Relaxed structures: P2/c ZnWO4(010) on P3221 SiO2(10-11)

3 cells of ZnWO4(010) on 2 of SiO2(10-11), with [001] along [1-210]; the film is strained by −0.6% and −2.3% in the plane and +1.7% along its normal. The learned potential PET-MAD placed the film on the substrate, for up to three pairs of terminations. DFT then relaxed up to 6 Å on each side of the interface, with the rest of the substrate held and the rest of the film rigid, and the same atoms of each slab alone.

The interface (168 O, 36 Si, 24 W and 24 Zn atoms), relaxed in r2SCAN+rVV10:
252
Lattice="4.874 0 0 0 13.6808 0 0 0 56" pbc="T T F"
O 3.217 0.142 7.15
O 0.78 6.982 7.15
O 3.18 5.485 7.296
O 0.743 12.325 7.296
Si 2.142 6.693 7.76
Si 4.579 13.533 7.76
O 1.702 3.316 7.882
O 4.139 10.157 7.882
Si 2.88 4.304 8.34
Si 0.443 11.144 8.34
O 0.51 1.047 8.494
O 2.947 7.887 8.494
Si 0.67 2.579 8.887
O 4.133 3.442 8.904
Si 3.107 9.419 8.887
O 1.696 10.282 8.904
O 1.983 5.482 9.338
O 4.42 12.323 9.338
O 1.455 2.608 10.336
O 3.892 9.449 10.336
O 3.413 0.697 10.708
Si 1.172 5.924 10.729
O 0.976 7.538 10.708
Si 3.609 12.764 10.729
O 4.59 5.261 10.93
O 2.153 12.101 10.93
Si 2.519 1.904 11.347
Si 0.082 8.745 11.347
O 3.544 3.045 11.926
O 2.13 5.372 11.905
O 1.107 9.886 11.926
O 4.567 12.213 11.905
Si 3.569 4.657 12.052
Si 1.132 11.497 12.052
O 1.675 1.264 12.562
O 4.112 8.105 12.562
O 4.112 5.041 13.521
O 1.675 11.881 13.521
Si 1.132 1.648 14.03
Si 3.569 8.488 14.03
O 4.529 1.033 14.226
O 1.107 3.26 14.157
O 2.092 7.874 14.226
O 3.544 10.1 14.157
Si 0.173 4.455 14.702
Si 2.61 11.295 14.702
O 2.092 1.036 15.179
O 1.107 5.65 15.247
O 4.529 7.876 15.179
O 3.544 12.49 15.247
Si 3.569 0.421 15.374
Si 1.132 7.262 15.374
O 4.112 3.869 15.884
O 1.675 10.709 15.884
O 4.112 0.805 16.842
O 1.675 7.645 16.842
Si 3.569 4.253 17.352
Si 1.132 11.093 17.352
O 2.092 3.638 17.547
O 3.544 5.864 17.479
O 4.529 10.478 17.547
O 1.107 12.705 17.479
Si 0.173 0.219 18.024
Si 2.61 7.059 18.024
O 4.529 3.641 18.5
O 2.092 10.481 18.5
O 1.107 1.414 18.569
O 3.544 8.255 18.569
Si 1.132 3.026 18.695
Si 3.569 9.866 18.695
O 1.675 6.474 19.205
O 4.112 13.314 19.205
O 1.675 3.41 20.164
O 4.112 10.25 20.164
Si 3.554 0.027 20.662
Si 1.15 6.86 20.681
O 3.543 1.638 20.825
O 1.119 8.478 20.766
O 2.059 13.12 20.789
O 4.569 6.211 20.927
Si 0.222 9.693 21.321
Si 2.576 2.812 21.363
O 2.133 6.304 21.833
O 1.159 10.893 21.847
O 4.506 13.07 21.802
O 3.494 4.01 21.937
Si 1.137 12.511 21.969
Si 3.574 5.625 22.064
O 1.606 2.168 22.505
O 4.245 9.113 22.574
O 1.741 12.954 23.387
O 4.082 6.009 23.55
O 1.159 4.285 23.848
Si 1.031 2.673 23.929
Si 3.705 9.565 24.016
O 3.569 11.156 24.11
O 4.418 2.101 24.26
O 2.313 8.783 24.251
Si 0.224 5.365 24.644
Si 2.496 12.269 24.656
O 1.922 2.054 25.146
O 1.103 6.651 25.228
O 4.735 9.052 25.201
O 3.438 13.521 25.229
Si 3.399 1.448 25.329
Si 1.269 8.24 25.327
O 1.429 11.578 25.588
O 4.502 4.591 25.883
O 3.761 1.892 26.938
O 1.748 8.718 26.861
Zn 0.554 10.594 26.903
O 3.533 6.695 27.139
O 2.102 4.263 27.204
O 3.621 11.174 27.197
Zn 0.309 5.426 27.438
O 1.971 13.475 27.386
Zn 0.376 0.79 27.731
W 2.878 3.14 28.231
W 2.738 7.765 28.232
W 2.775 12.221 28.345
O 1.376 2.107 28.73
O 4.388 4.098 28.733
O 1.183 6.682 28.659
O 4.173 8.76 28.731
O 1.25 11.187 28.749
O 4.316 13.239 28.858
O 3.608 6.662 29.848
O 3.813 2.036 29.883
O 1.988 4.077 29.896
O 1.792 8.71 29.883
O 3.659 11.209 29.994
O 1.877 13.207 30.038
W 0.289 7.656 30.32
W 0.423 3.086 30.386
W 0.343 12.185 30.438
Zn 2.839 0.805 31.206
Zn 2.791 5.407 31.183
Zn 2.762 9.902 31.199
O 1.063 6.487 31.436
O 1.154 1.928 31.522
O 4.505 4.259 31.474
O 4.43 8.787 31.497
O 1.081 10.988 31.545
O 4.495 13.366 31.576
O 3.529 1.913 32.926
O 2.053 4.239 32.924
O 3.529 6.474 32.926
O 2.053 8.799 32.924
O 3.529 11.034 32.926
O 2.053 13.359 32.924
Zn 0.35 0.792 33.23
Zn 0.35 5.352 33.23
Zn 0.35 9.912 33.23
W 2.788 3.074 34.066
W 2.788 7.635 34.066
W 2.788 12.195 34.066
O 1.251 2.057 34.513
O 4.325 4.092 34.517
O 1.251 6.617 34.513
O 4.325 8.652 34.517
O 1.251 11.177 34.513
O 4.325 13.212 34.517
O 3.687 2.056 35.71
O 1.888 4.09 35.707
O 3.687 6.616 35.71
O 1.888 8.65 35.707
O 3.687 11.176 35.71
O 1.888 13.21 35.707
W 0.35 3.074 36.158
W 0.35 7.634 36.158
W 0.35 12.194 36.158
Zn 2.788 0.792 36.994
Zn 2.788 5.352 36.994
Zn 2.788 9.912 36.994
O 1.092 1.913 37.297
O 4.489 4.237 37.302
O 1.092 6.473 37.297
O 4.489 8.797 37.302
O 1.092 11.033 37.297
O 4.489 13.357 37.302
O 3.529 1.913 38.709
O 2.053 4.239 38.707
O 3.529 6.474 38.709
O 2.053 8.799 38.707
O 3.529 11.034 38.709
O 2.053 13.359 38.707
Zn 0.35 0.792 39.013
Zn 0.35 5.352 39.013
Zn 0.35 9.912 39.013
W 2.788 3.074 39.849
W 2.788 7.635 39.849
W 2.788 12.195 39.849
O 1.251 2.057 40.296
O 4.325 4.092 40.3
O 1.251 6.617 40.296
O 4.325 8.652 40.3
O 1.251 11.177 40.296
O 4.325 13.212 40.3
O 3.687 2.056 41.493
O 1.888 4.09 41.49
O 3.687 6.616 41.493
O 1.888 8.65 41.49
O 3.687 11.176 41.493
O 1.888 13.21 41.49
W 0.35 3.074 41.941
W 0.35 7.634 41.941
W 0.35 12.194 41.941
Zn 2.788 0.792 42.777
Zn 2.788 5.352 42.777
Zn 2.788 9.912 42.777
O 1.092 1.913 43.08
O 4.489 4.237 43.085
O 1.092 6.473 43.08
O 4.489 8.797 43.085
O 1.092 11.033 43.08
O 4.489 13.357 43.085
O 3.537 1.903 44.481
O 2.041 4.248 44.48
O 3.537 6.464 44.481
O 2.041 8.808 44.48
O 3.537 11.024 44.481
O 2.041 13.369 44.48
Zn 0.35 0.793 44.813
Zn 0.35 5.353 44.813
Zn 0.35 9.913 44.813
W 2.788 3.075 45.599
W 2.788 7.635 45.599
W 2.788 12.195 45.599
O 1.267 2.063 46.078
O 4.306 4.088 46.081
O 1.267 6.624 46.078
O 4.306 8.648 46.081
O 1.267 11.184 46.078
O 4.306 13.208 46.081
O 3.731 2.046 47.249
O 1.844 4.103 47.249
O 3.731 6.606 47.249
O 1.844 8.663 47.249
O 3.731 11.166 47.249
O 1.844 13.223 47.249
W 0.352 3.073 47.788
W 0.352 7.634 47.788
W 0.352 12.194 47.788
Zn 2.788 0.794 48.357
Zn 2.788 5.354 48.357
Zn 2.788 9.915 48.357
O 1.251 1.965 48.856
O 4.329 4.184 48.856
O 1.251 6.526 48.856
O 4.329 8.744 48.856
O 1.251 11.086 48.856
O 4.329 13.305 48.856

The strained slab of P2/c ZnWO4(010) alone (96 O, 24 W and 24 Zn atoms), relaxed in r2SCAN+rVV10:
144
Lattice="4.874 0 0 0 13.6808 0 0 0 35.84" pbc="T T F"
O 3.674 1.971 7.062
O 1.898 4.194 7.061
O 3.674 6.532 7.062
O 1.898 8.755 7.061
O 3.674 11.092 7.062
O 1.898 13.315 7.061
Zn 0.349 0.803 7.556
Zn 0.349 5.363 7.556
Zn 0.349 9.923 7.556
W 2.786 3.083 8.136
W 2.786 7.643 8.136
W 2.786 12.204 8.136
O 1.289 2.055 8.67
O 4.283 4.111 8.671
O 1.289 6.615 8.67
O 4.283 8.671 8.671
O 1.289 11.175 8.67
O 4.283 13.232 8.671
O 3.699 2.072 9.837
O 1.872 4.093 9.836
O 3.699 6.633 9.837
O 1.872 8.653 9.836
O 3.699 11.193 9.837
O 1.872 13.213 9.836
W 0.349 3.082 10.316
W 0.349 7.642 10.316
W 0.349 12.203 10.316
Zn 2.786 0.802 11.106
Zn 2.786 5.362 11.106
Zn 2.786 9.922 11.106
O 1.1 1.913 11.436
O 4.473 4.252 11.437
O 1.1 6.473 11.436
O 4.473 8.812 11.437
O 1.1 11.033 11.436
O 4.473 13.372 11.437
O 3.526 1.92 12.842
O 2.05 4.245 12.841
O 3.526 6.48 12.842
O 2.05 8.805 12.841
O 3.526 11.04 12.842
O 2.05 13.366 12.841
Zn 0.348 0.798 13.146
Zn 0.348 5.358 13.146
Zn 0.348 9.918 13.146
W 2.785 3.081 13.982
W 2.785 7.641 13.982
W 2.785 12.201 13.982
O 1.248 2.063 14.43
O 4.322 4.098 14.434
O 1.248 6.623 14.43
O 4.322 8.658 14.434
O 1.248 11.183 14.43
O 4.322 13.218 14.434
O 3.684 2.062 15.627
O 1.886 4.096 15.624
O 3.684 6.622 15.627
O 1.886 8.656 15.624
O 3.684 11.182 15.627
O 1.886 13.217 15.624
W 0.347 3.08 16.075
W 0.347 7.64 16.075
W 0.347 12.2 16.075
Zn 2.785 0.798 16.911
Zn 2.785 5.358 16.911
Zn 2.785 9.918 16.911
O 1.089 1.919 17.214
O 4.486 4.243 17.218
O 1.089 6.479 17.214
O 4.486 8.803 17.218
O 1.089 11.039 17.214
O 4.486 13.363 17.218
O 3.526 1.92 18.626
O 2.05 4.245 18.624
O 3.526 6.48 18.626
O 2.05 8.805 18.624
O 3.526 11.04 18.626
O 2.05 13.366 18.624
Zn 0.348 0.798 18.929
Zn 0.348 5.358 18.929
Zn 0.348 9.918 18.929
W 2.785 3.081 19.766
W 2.785 7.641 19.766
W 2.785 12.201 19.766
O 1.248 2.063 20.213
O 4.322 4.098 20.217
O 1.248 6.623 20.213
O 4.322 8.658 20.217
O 1.248 11.183 20.213
O 4.322 13.218 20.217
O 3.684 2.062 21.41
O 1.886 4.096 21.407
O 3.684 6.622 21.41
O 1.886 8.656 21.407
O 3.684 11.182 21.41
O 1.886 13.217 21.407
W 0.347 3.08 21.858
W 0.347 7.64 21.858
W 0.347 12.2 21.858
Zn 2.785 0.798 22.694
Zn 2.785 5.358 22.694
Zn 2.785 9.918 22.694
O 1.089 1.919 22.997
O 4.486 4.243 23.001
O 1.089 6.479 22.997
O 4.486 8.803 23.001
O 1.089 11.039 22.997
O 4.486 13.363 23.001
O 3.535 1.91 24.397
O 2.038 4.255 24.397
O 3.535 6.47 24.397
O 2.038 8.815 24.397
O 3.535 11.03 24.397
O 2.038 13.375 24.397
Zn 0.347 0.799 24.729
Zn 0.347 5.359 24.729
Zn 0.347 9.92 24.729
W 2.786 3.081 25.515
W 2.786 7.641 25.515
W 2.786 12.202 25.515
O 1.264 2.07 25.995
O 4.303 4.094 25.998
O 1.264 6.63 25.995
O 4.303 8.654 25.998
O 1.264 11.19 25.995
O 4.303 13.214 25.998
O 3.728 2.052 27.166
O 1.841 4.109 27.166
O 3.728 6.612 27.166
O 1.841 8.669 27.166
O 3.728 11.173 27.166
O 1.841 13.23 27.166
W 0.349 3.08 27.705
W 0.349 7.64 27.705
W 0.349 12.2 27.705
Zn 2.785 0.8 28.274
Zn 2.785 5.361 28.274
Zn 2.785 9.921 28.274
O 1.249 1.972 28.773
O 4.326 4.19 28.773
O 1.249 6.532 28.773
O 4.326 8.751 28.773
O 1.249 11.092 28.773
O 4.326 13.311 28.773

The interface (168 O, 36 Si, 24 W and 24 Zn atoms), relaxed in r2SCAN+rVV10:
252
Lattice="4.874 0 0 0 13.6808 0 0 0 57.6" pbc="T T F"
O 4.256 2.595 6.946
O 1.819 9.435 6.946
Si 3.633 3.105 8.239
Si 1.196 9.945 8.239
O 3.651 4.836 8.438
O 1.214 11.677 8.438
O 2.072 2.795 8.626
O 4.509 9.635 8.626
Si 3.029 5.871 9.401
Si 0.592 12.712 9.401
O 1.151 0.482 9.497
O 3.588 7.322 9.497
O 4.458 2.668 9.634
O 2.021 9.509 9.634
Si 1.095 2.146 9.688
Si 3.532 8.986 9.688
O 1.733 5.514 10.243
O 4.17 12.354 10.243
O 1.631 2.411 11.195
O 4.068 9.251 11.195
Si 1.123 5.906 11.717
Si 3.56 12.747 11.717
O 3.544 0.659 11.82
O 4.487 5.304 11.812
O 1.107 7.499 11.82
O 2.05 12.145 11.812
Si 2.595 1.862 12.346
Si 0.158 8.702 12.346
O 2.075 5.252 12.833
O 4.512 12.092 12.833
O 3.544 3.045 12.892
O 1.107 9.886 12.892
Si 3.569 4.657 13.018
Si 1.132 11.497 13.018
O 1.675 1.264 13.528
O 4.112 8.105 13.528
O 4.112 5.041 14.487
O 1.675 11.881 14.487
Si 1.132 1.648 14.996
Si 3.569 8.488 14.996
O 1.107 3.26 15.123
O 3.544 10.1 15.123
O 4.529 1.033 15.192
O 2.092 7.874 15.192
Si 0.173 4.455 15.668
Si 2.61 11.295 15.668
O 2.092 1.036 16.145
O 4.529 7.876 16.145
O 1.107 5.65 16.213
O 3.544 12.49 16.213
Si 3.569 0.421 16.34
Si 1.132 7.262 16.34
O 4.112 3.869 16.85
O 1.675 10.709 16.85
O 4.112 0.805 17.808
O 1.675 7.645 17.808
Si 3.569 4.253 18.318
Si 1.132 11.093 18.318
O 3.544 5.864 18.445
O 1.107 12.705 18.445
O 2.092 3.638 18.513
O 4.529 10.478 18.513
Si 0.173 0.219 18.99
Si 2.61 7.059 18.99
O 1.107 1.414 19.535
O 4.529 3.641 19.466
O 3.544 8.255 19.535
O 2.092 10.481 19.466
Si 1.132 3.026 19.661
Si 3.569 9.866 19.661
O 1.675 6.474 20.171
O 4.112 13.314 20.171
O 1.675 3.41 21.13
O 4.112 10.25 21.13
Si 3.6 0.044 21.649
O 3.561 1.644 21.828
Si 1.447 6.785 21.767
O 0.914 8.304 21.831
O 2.091 13.201 21.847
Si 2.546 2.813 22.344
Si 0.186 9.654 22.318
O 0.404 5.775 22.475
O 1.311 10.818 22.5
O 2.841 6.561 22.556
Si 1.161 12.362 22.84
O 4.529 12.974 22.781
O 3.432 3.99 22.972
Si 3.87 5.521 23.232
O 1.438 2.23 23.355
O 4.252 9.566 23.669
O 2.194 8.498 24.418
O 1.677 12.543 24.399
O 4.128 1.746 24.75
Si 0.764 2.335 24.816
O 4.013 5.672 24.855
Si 3.526 9.195 25.129
O 0.886 3.836 25.384
Si 2.832 12.233 25.418
O 3.419 10.824 25.629
O 1.644 1.375 25.758
O 1.448 6.343 25.848
Si 1.433 7.962 25.762
O 4.783 8.424 25.82
Si 0.289 5.225 25.934
Si 3.226 1.407 26.081
O 3.448 13.409 26.241
O 2.525 8.722 26.704
O 3.668 2.375 27.214
O 4.78 5.086 27.551
O 1.581 11.446 28.342
O 1.452 7.048 28.402
O 4.785 9.243 28.408
O 1.177 2.256 28.479
Zn 3.116 8.222 28.527
O 4.597 13.58 28.539
Zn 2.889 3.174 28.72
Zn 3.047 12.538 29.027
W 0.584 5.805 29.218
W 0.737 10.348 29.486
W 0.482 1.101 29.593
O 2.063 4.675 29.629
O 3.907 6.722 29.685
O 2.223 9.257 29.959
O 2.043 0.114 30.08
O 3.832 2.121 30.095
O 4.069 11.273 30.066
O 4.505 4.637 30.822
O 1.446 6.633 30.972
O 1.413 2.12 31.244
O 4.639 9.19 31.164
O 1.587 11.235 31.194
O 4.478 0.09 31.276
W 2.998 5.639 31.39
W 3.109 10.149 31.64
W 2.955 1.12 31.711
Zn 0.493 3.46 32.353
Zn 0.622 7.876 32.384
Zn 0.584 12.465 32.443
O 2.24 4.506 32.532
O 3.797 6.745 32.531
O 2.313 8.962 32.727
O 3.735 2.325 32.794
O 3.793 11.335 32.786
O 2.24 13.595 32.817
O 1.318 2.235 34.14
O 4.716 4.47 34.139
O 1.318 6.795 34.14
O 4.716 9.03 34.139
O 1.318 11.355 34.14
O 4.716 13.59 34.139
Zn 3.014 3.357 34.444
Zn 3.014 7.917 34.444
Zn 3.014 12.477 34.444
W 0.577 1.074 35.28
W 0.577 5.634 35.28
W 0.577 10.194 35.28
O 2.114 0.057 35.732
O 3.914 2.092 35.727
O 2.114 4.617 35.732
O 3.914 6.652 35.727
O 2.114 9.177 35.732
O 3.914 11.212 35.727
O 4.552 0.058 36.922
O 1.476 2.093 36.925
O 4.552 4.619 36.922
O 1.476 6.653 36.925
O 4.552 9.179 36.922
O 1.476 11.213 36.925
W 3.013 1.075 37.372
W 3.013 5.635 37.372
W 3.013 10.195 37.372
Zn 0.577 3.357 38.208
Zn 0.577 7.917 38.208
Zn 0.577 12.477 38.208
O 3.755 2.236 38.511
O 2.278 4.472 38.516
O 3.755 6.796 38.511
O 2.278 9.032 38.516
O 3.755 11.356 38.511
O 2.278 13.593 38.516
O 1.318 2.235 39.923
O 4.716 4.47 39.922
O 1.318 6.795 39.923
O 4.716 9.03 39.922
O 1.318 11.355 39.923
O 4.716 13.59 39.922
Zn 3.014 3.357 40.227
Zn 3.014 7.917 40.227
Zn 3.014 12.477 40.227
W 0.577 1.074 41.063
W 0.577 5.634 41.063
W 0.577 10.194 41.063
O 2.114 0.057 41.515
O 3.914 2.092 41.51
O 2.114 4.617 41.515
O 3.914 6.652 41.51
O 2.114 9.177 41.515
O 3.914 11.212 41.51
O 4.552 0.058 42.705
O 1.476 2.093 42.708
O 4.552 4.619 42.705
O 1.476 6.653 42.708
O 4.552 9.179 42.705
O 1.476 11.213 42.708
W 3.013 1.075 43.156
W 3.013 5.635 43.156
W 3.013 10.195 43.156
Zn 0.577 3.357 43.992
Zn 0.577 7.917 43.992
Zn 0.577 12.477 43.992
O 3.755 2.236 44.294
O 2.278 4.472 44.299
O 3.755 6.796 44.294
O 2.278 9.032 44.299
O 3.755 11.356 44.294
O 2.278 13.593 44.299
O 1.326 2.245 45.695
O 4.704 4.46 45.695
O 1.326 6.805 45.695
O 4.704 9.021 45.695
O 1.326 11.365 45.695
O 4.704 13.581 45.695
Zn 3.013 3.355 46.027
Zn 3.013 7.916 46.027
Zn 3.013 12.476 46.027
W 0.578 1.074 46.813
W 0.578 5.634 46.813
W 0.578 10.194 46.813
O 2.095 0.061 47.295
O 3.93 2.085 47.293
O 2.095 4.621 47.295
O 3.93 6.645 47.293
O 2.095 9.181 47.295
O 3.93 11.205 47.293
O 4.507 0.045 48.463
O 1.52 2.102 48.463
O 4.507 4.606 48.463
O 1.52 6.663 48.463
O 4.507 9.166 48.463
O 1.52 11.223 48.463
W 3.015 1.075 49.002
W 3.015 5.635 49.002
W 3.015 10.195 49.002
Zn 0.577 3.354 49.572
Zn 0.577 7.914 49.572
Zn 0.577 12.475 49.572
O 3.915 2.183 50.07
O 2.118 4.524 50.07
O 3.915 6.743 50.07
O 2.118 9.085 50.07
O 3.915 11.303 50.07
O 2.118 13.645 50.07
